Relaxed structures: I41/a BaMoO4(001) on Pnma LaYO3(100)

3 cells of BaMoO4(001) on 2 of LaYO3(100), with [100] along [001]; the film is strained by +5.0% and +1.2% in the plane and −3.1% along its normal. The learned potential PET-MAD placed the film on the substrate, for up to three pairs of terminations. DFT then relaxed up to 6 Å on each side of the interface, with the rest of the substrate held and the rest of the film rigid, and the same atoms of each slab alone.

The interface (18 Ba, 24 La, 18 Mo, 144 O and 24 Y atoms), relaxed in r2SCAN+rVV10:
228
Lattice="5.8676 0 0 0 16.9742 0 0 0 50.4" pbc="T T F"
O 5.118 0.135 7.368
O 5.119 4.106 7.37
O 5.118 8.622 7.368
O 5.119 12.593 7.37
O 2.282 2.12 7.835
O 2.282 10.607 7.835
La 5.817 6.365 8.019
La 5.817 14.852 8.019
Y 3.102 0.098 8.229
Y 3.101 4.144 8.23
Y 3.102 8.585 8.229
Y 3.101 12.631 8.23
La 0.062 2.122 8.322
La 0.062 10.609 8.322
O 3.574 6.364 8.44
O 3.574 14.851 8.44
O 1.266 4.877 9.392
O 1.265 7.856 9.389
O 1.266 13.364 9.392
O 1.265 16.343 9.389
O 4.008 0.545 10.101
O 4.009 3.692 10.1
O 4.008 9.032 10.101
O 4.009 12.179 10.1
O 0.772 2.121 10.779
O 0.772 10.609 10.779
La 2.799 6.365 10.864
La 2.799 14.852 10.864
Y 0.029 0.01 11.183
Y 0.031 4.232 11.184
Y 0.029 8.497 11.183
Y 0.031 12.719 11.184
La 3.021 2.121 11.544
O 5.147 6.366 11.484
La 3.021 10.608 11.544
O 5.147 14.853 11.484
O 1.808 4.83 12.387
O 1.808 7.901 12.387
O 1.808 13.317 12.387
O 1.808 16.388 12.387
O 4.741 0.587 13.068
O 4.741 3.657 13.068
O 4.741 9.074 13.068
O 4.741 12.144 13.068
O 2.17 2.122 13.883
La 0.093 6.365 13.944
O 2.17 10.609 13.883
La 0.093 14.852 13.944
Y 2.934 0 14.246
Y 2.934 4.244 14.246
Y 2.934 8.487 14.246
Y 2.934 12.731 14.246
La 5.774 2.122 14.548
La 5.774 10.609 14.548
O 3.697 6.365 14.61
O 3.697 14.852 14.61
O 1.126 4.83 15.424
O 1.126 7.901 15.424
O 1.126 13.317 15.424
O 1.126 16.388 15.424
O 4.06 0.587 16.105
O 4.06 3.657 16.105
O 4.06 9.074 16.105
O 4.06 12.144 16.105
O 0.764 2.122 16.92
O 0.764 10.609 16.92
La 2.841 6.365 16.982
La 2.841 14.852 16.982
Y 0 0 17.284
Y 0 4.244 17.284
Y 0 8.487 17.284
Y 0 12.731 17.284
La 3.027 2.122 17.586
O 5.104 6.365 17.647
La 3.027 10.609 17.586
O 5.104 14.852 17.647
O 1.808 4.83 18.462
O 1.808 7.901 18.462
O 1.808 13.317 18.462
O 1.808 16.388 18.462
O 4.741 0.587 19.143
O 4.741 3.657 19.143
O 4.741 9.074 19.143
O 4.741 12.144 19.143
La 0.09 6.344 20.018
O 2.195 10.6 19.977
La 0.091 14.852 20
O 2.208 2.129 20.117
Y 2.926 12.714 20.289
Y 2.952 16.961 20.295
Y 2.966 4.265 20.364
Y 2.964 8.487 20.364
La 5.77 10.631 20.621
O 3.683 14.838 20.559
La 5.737 2.094 20.702
O 3.701 6.378 20.782
O 1.03 8.009 21.386
O 1.056 13.242 21.431
O 1.145 16.4 21.491
O 1.154 4.828 21.555
O 4.211 0.524 22.116
O 4.224 3.602 22.162
O 4.096 9.184 22.211
O 4.018 12.229 22.189
La 2.935 14.799 22.925
O 0.651 10.652 22.976
O 0.618 2.063 23.183
Y 0.094 8.45 23.223
La 2.961 6.308 23.278
Y 0.017 12.818 23.349
La 2.923 1.997 23.443
Y 0.138 4.297 23.416
Y 0.139 16.813 23.412
O 5.211 6.409 23.607
La 2.835 10.757 23.598
O 5.123 14.83 23.655
O 2.179 16.498 24.248
O 2.205 4.24 24.286
O 2.045 8.347 24.271
O 1.925 13.201 24.352
O 4.555 11.851 25.175
O 5.59 4.592 25.818
O 5.818 16.862 25.792
O 3.595 1.609 25.888
O 3.323 6.372 25.948
O 1.09 10.846 26.054
Ba 1.79 14.804 26.416
Mo 5.43 11.452 26.672
Ba 1.863 3.374 26.81
Mo 4.696 5.746 26.835
Ba 2.05 8.571 26.805
Mo 4.673 0.61 26.898
O 5.644 7.111 27.483
O 4.485 10.169 27.475
O 5.67 12.96 27.581
O 3.915 16.209 27.733
O 5.63 1.704 27.908
O 3.965 4.743 28.092
O 2.658 1.619 28.87
O 1.15 4.76 28.898
O 1.24 10.377 28.879
O 2.637 12.941 28.862
O 1.184 16.038 28.882
O 2.689 7.307 28.971
Ba 4.918 8.826 29.823
Ba 4.844 14.475 29.767
Mo 1.933 0.333 29.868
Mo 1.943 5.993 29.9
Mo 1.946 11.672 29.874
Ba 4.869 3.142 29.957
O 0.622 1.03 30.854
O 3.255 5.301 30.853
O 0.622 6.688 30.854
O 3.255 10.959 30.853
O 0.622 12.346 30.854
O 3.255 16.617 30.853
O 3.257 2.473 31.927
O 0.623 3.862 31.927
O 3.257 8.131 31.927
O 0.623 9.52 31.927
O 3.257 13.789 31.927
O 0.623 15.178 31.927
Ba 4.873 0.338 32.921
Mo 1.939 3.167 32.903
Ba 4.873 5.996 32.921
Mo 1.939 8.825 32.903
Ba 4.873 11.654 32.921
Mo 1.939 14.483 32.903
O 1.212 1.898 33.906
O 2.665 4.435 33.907
O 1.212 7.556 33.906
O 2.665 10.093 33.907
O 1.212 13.214 33.906
O 2.665 15.751 33.907
O 4.146 1.9 34.991
O 5.6 4.438 34.996
O 4.146 7.559 34.991
O 5.6 10.096 34.996
O 4.146 13.217 34.991
O 5.6 15.754 34.996
Ba 1.94 0.338 35.98
Mo 4.873 3.167 35.997
Ba 1.94 5.996 35.98
Mo 4.873 8.825 35.997
Ba 1.94 11.654 35.98
Mo 4.873 14.483 35.997
O 0.322 2.471 36.973
O 3.555 3.859 36.974
O 0.322 8.13 36.973
O 3.555 9.517 36.974
O 0.322 13.788 36.973
O 3.555 15.175 36.974
O 3.557 1.033 38.046
O 0.323 5.302 38.047
O 3.557 6.691 38.046
O 0.323 10.96 38.047
O 3.557 12.349 38.046
O 0.323 16.618 38.047
Mo 4.874 0.34 39.02
Ba 1.939 3.169 39.047
Mo 4.874 5.998 39.02
Ba 1.939 8.827 39.047
Mo 4.874 11.656 39.02
Ba 1.939 14.486 39.047
O 5.59 1.642 39.996
O 4.154 4.701 40.002
O 5.59 7.3 39.996
O 4.154 10.359 40.002
O 5.59 12.958 39.996
O 4.154 16.017 40.002
O 2.77 1.64 41.121
O 1.105 4.707 41.109
O 2.77 7.298 41.121
O 1.105 10.365 41.109
O 2.77 12.956 41.121
O 1.105 16.023 41.109
Mo 1.936 0.341 42.048
Mo 1.936 5.999 42.048
Mo 1.936 11.657 42.048
Ba 4.871 3.174 42.081
Ba 4.871 8.832 42.081
Ba 4.871 14.49 42.081
O 0.721 1.15 43.021
O 3.144 5.183 43.024
O 0.721 6.808 43.021
O 3.144 10.841 43.024
O 0.721 12.466 43.021
O 3.144 16.499 43.024

The strained slab of I41/a BaMoO4(001) alone (18 Ba, 18 Mo and 72 O atoms), relaxed in r2SCAN+rVV10:
108
Lattice="5.8676 0 0 0 16.9742 0 0 0 30.24" pbc="T T F"
O 3.664 1.149 6.585
O 0.198 5.187 6.581
O 3.67 6.817 6.583
O 0.203 10.855 6.583
O 3.664 12.466 6.586
O 0.203 16.513 6.584
Ba 1.934 3.167 7.507
Ba 1.939 8.843 7.507
Ba 1.937 14.492 7.509
Mo 4.869 0.346 7.572
Mo 4.87 6.004 7.567
Mo 4.87 11.663 7.572
O 5.703 1.643 8.502
O 4.034 4.715 8.505
O 5.709 7.298 8.496
O 4.04 10.37 8.51
O 5.705 12.96 8.499
O 4.038 16.026 8.507
O 2.658 1.642 9.582
O 1.217 4.707 9.58
O 2.66 7.302 9.583
O 1.218 10.367 9.579
O 2.66 12.96 9.584
O 1.217 16.023 9.582
Ba 4.869 3.181 10.55
Ba 4.876 8.827 10.55
Mo 1.938 0.345 10.563
Mo 1.939 6.003 10.561
Mo 1.939 11.661 10.563
Ba 4.873 14.491 10.55
O 0.621 1.037 11.537
O 3.255 5.308 11.537
O 0.621 6.695 11.537
O 3.255 10.966 11.537
O 0.621 12.353 11.537
O 3.255 16.624 11.537
O 3.256 2.48 12.61
O 0.623 3.869 12.61
O 3.256 8.138 12.61
O 0.623 9.527 12.61
O 3.256 13.796 12.61
O 0.623 15.185 12.61
Ba 4.873 0.345 13.605
Mo 1.939 3.174 13.587
Ba 4.873 6.003 13.605
Mo 1.939 8.832 13.587
Ba 4.873 11.661 13.605
Mo 1.939 14.49 13.587
O 1.212 1.905 14.59
O 2.664 4.442 14.59
O 1.212 7.563 14.59
O 2.664 10.101 14.59
O 1.212 13.221 14.59
O 2.664 15.759 14.59
O 4.145 1.908 15.674
O 5.6 4.445 15.68
O 4.145 7.566 15.674
O 5.6 10.103 15.68
O 4.145 13.224 15.674
O 5.6 15.761 15.68
Ba 1.939 0.345 16.663
Mo 4.873 3.174 16.68
Ba 1.939 6.003 16.663
Mo 4.873 8.832 16.68
Ba 1.939 11.662 16.663
Mo 4.873 14.491 16.68
O 0.321 2.479 17.657
O 3.555 3.866 17.657
O 0.321 8.137 17.657
O 3.555 9.524 17.657
O 0.321 13.795 17.657
O 3.555 15.182 17.657
O 3.557 1.04 18.73
O 0.322 5.309 18.73
O 3.557 6.698 18.73
O 0.322 10.967 18.73
O 3.557 12.356 18.73
O 0.322 16.625 18.73
Mo 4.874 0.347 19.704
Ba 1.939 3.176 19.73
Mo 4.874 6.005 19.704
Ba 1.939 8.835 19.73
Mo 4.874 11.663 19.704
Ba 1.939 14.493 19.73
O 5.59 1.649 20.68
O 4.153 4.708 20.686
O 5.59 7.308 20.68
O 4.153 10.366 20.686
O 5.59 12.966 20.68
O 4.153 16.024 20.686
O 2.769 1.647 21.805
O 1.105 4.714 21.793
O 2.769 7.306 21.805
O 1.105 10.372 21.793
O 2.769 12.963 21.805
O 1.105 16.03 21.793
Mo 1.935 0.348 22.731
Mo 1.935 6.006 22.731
Mo 1.935 11.665 22.731
Ba 4.87 3.181 22.765
Ba 4.87 8.839 22.765
Ba 4.87 14.497 22.765
O 0.721 1.157 23.705
O 3.144 5.191 23.707
O 0.721 6.815 23.705
O 3.144 10.848 23.707
O 0.721 12.473 23.705
O 3.144 16.507 23.707
